Relaxed structures: Fm-3m PbS(100) on Ima2 Ba2In2O5(100)

2 cells of PbS(100) on 1 of Ba2In2O5(100), with [010] along [001]; the film is strained by +2.8% and +0.3% in the plane and −0.3% along its normal. The learned potential PET-MAD placed the film on the substrate, for up to three pairs of terminations. DFT then relaxed up to 6 Å on each side of the interface, with the rest of the substrate held and the rest of the film rigid, and the same atoms of each slab alone.

The interface (12 Ba, 12 In, 30 O, 16 Pb and 16 S atoms), relaxed in r2SCAN+rVV10:
86
Lattice="5.9602 0 0 0 6.109 0 0 0 64" pbc="T T F"
O 3.001 3.656 7.77
In 2.968 5.389 8.471
O 2.933 0.383 10.058
O 5.782 2.768 10.539
Ba 3.045 2.927 10.749
Ba 5.94 0.22 10.868
O 1.51 4.613 12.508
In 5.941 3.1 12.587
O 4.454 4.67 12.552
In 2.954 0.003 12.817
O 1.485 1.521 12.781
O 4.424 1.51 12.835
Ba 2.98 3.143 14.506
Ba 0 6.021 14.506
O 5.802 3.382 14.97
O 2.821 5.782 14.97
In 3.132 0.379 16.861
O 5.184 0.802 16.861
O 2.204 2.253 16.861
In 0.152 2.676 16.861
O 5.802 3.382 18.751
O 2.821 5.782 18.751
Ba 2.98 3.143 19.215
Ba 0 6.021 19.215
O 4.464 1.501 20.899
O 1.484 1.553 20.899
In 2.951 0 21.033
In 5.931 3.055 21.033
O 1.484 4.556 21.168
O 4.464 4.608 21.168
Ba 0 0.088 22.851
Ba 2.98 2.966 22.851
O 2.821 0.327 23.316
O 5.802 2.727 23.316
In 0.152 3.433 25.206
O 2.204 3.856 25.206
O 5.184 5.307 25.206
In 3.132 5.73 25.206
O 2.821 0.327 27.097
O 5.802 2.727 27.097
Ba 0 0.088 27.561
Ba 2.98 2.966 27.561
O 4.443 4.601 29.127
O 1.486 4.572 29.335
In 2.961 6.088 29.302
O 4.448 1.476 29.518
In 5.912 3.063 29.475
O 1.486 1.519 29.565
Ba 5.934 6.03 31.236
Ba 2.969 3.041 31.265
O 5.66 3.434 31.572
O 3.214 5.715 31.631
O 1.538 1.541 33.386
In 2.876 0.028 33.51
S 4.435 0.988 35.337
Pb 1.204 1.873 35.449
S 1.869 4.657 35.358
Pb 4.751 4.357 35.542
S 4.77 4.315 38.346
Pb 1.808 4.411 38.449
Pb 4.641 1.157 38.452
S 1.869 1.046 38.594
Pb 1.787 1.189 41.396
S 4.767 1.189 41.396
S 1.787 4.244 41.396
Pb 4.767 4.244 41.396
S 1.787 1.189 44.36
Pb 4.767 1.189 44.36
Pb 1.787 4.244 44.36
S 4.767 4.244 44.36
Pb 1.787 1.189 47.325
S 4.767 1.189 47.325
S 1.787 4.244 47.325
Pb 4.767 4.244 47.325
S 1.787 1.189 50.289
Pb 4.767 1.189 50.289
Pb 1.787 4.244 50.289
S 4.767 4.244 50.289
Pb 1.791 1.181 53.388
S 4.776 1.155 53.425
S 1.796 4.21 53.425
Pb 4.771 4.235 53.388
S 1.801 1.063 56.153
Pb 4.761 1.293 56.185
S 4.781 4.118 56.153
Pb 1.78 4.347 56.185

The strained slab of Fm-3m PbS(100) alone (16 Pb and 16 S atoms), relaxed in r2SCAN+rVV10:
32
Lattice="5.9602 0 0 0 6.109 0 0 0 34.56" pbc="T T F"
S 4.742 1.044 6.977
Pb 1.755 1.072 6.957
Pb 4.731 4.34 6.957
S 1.765 4.364 6.976
S 1.761 1.207 9.726
S 4.742 4.198 9.726
Pb 4.741 1.197 9.756
Pb 1.759 4.221 9.754
Pb 1.76 1.186 12.835
S 4.74 1.186 12.835
S 1.76 4.24 12.835
Pb 4.74 4.24 12.835
S 1.76 1.186 15.8
Pb 4.74 1.186 15.8
Pb 1.76 4.24 15.8
S 4.74 4.24 15.8
Pb 1.76 1.186 18.764
S 4.74 1.186 18.764
S 1.76 4.24 18.764
Pb 4.74 4.24 18.764
S 1.76 1.186 21.729
Pb 4.74 1.186 21.729
Pb 1.76 4.24 21.729
S 4.74 4.24 21.729
Pb 1.764 1.177 24.827
Pb 4.744 4.232 24.827
S 4.749 1.152 24.864
S 1.769 4.206 24.864
S 1.774 1.06 27.592
Pb 4.734 1.289 27.624
S 4.754 4.115 27.592
Pb 1.753 4.344 27.624
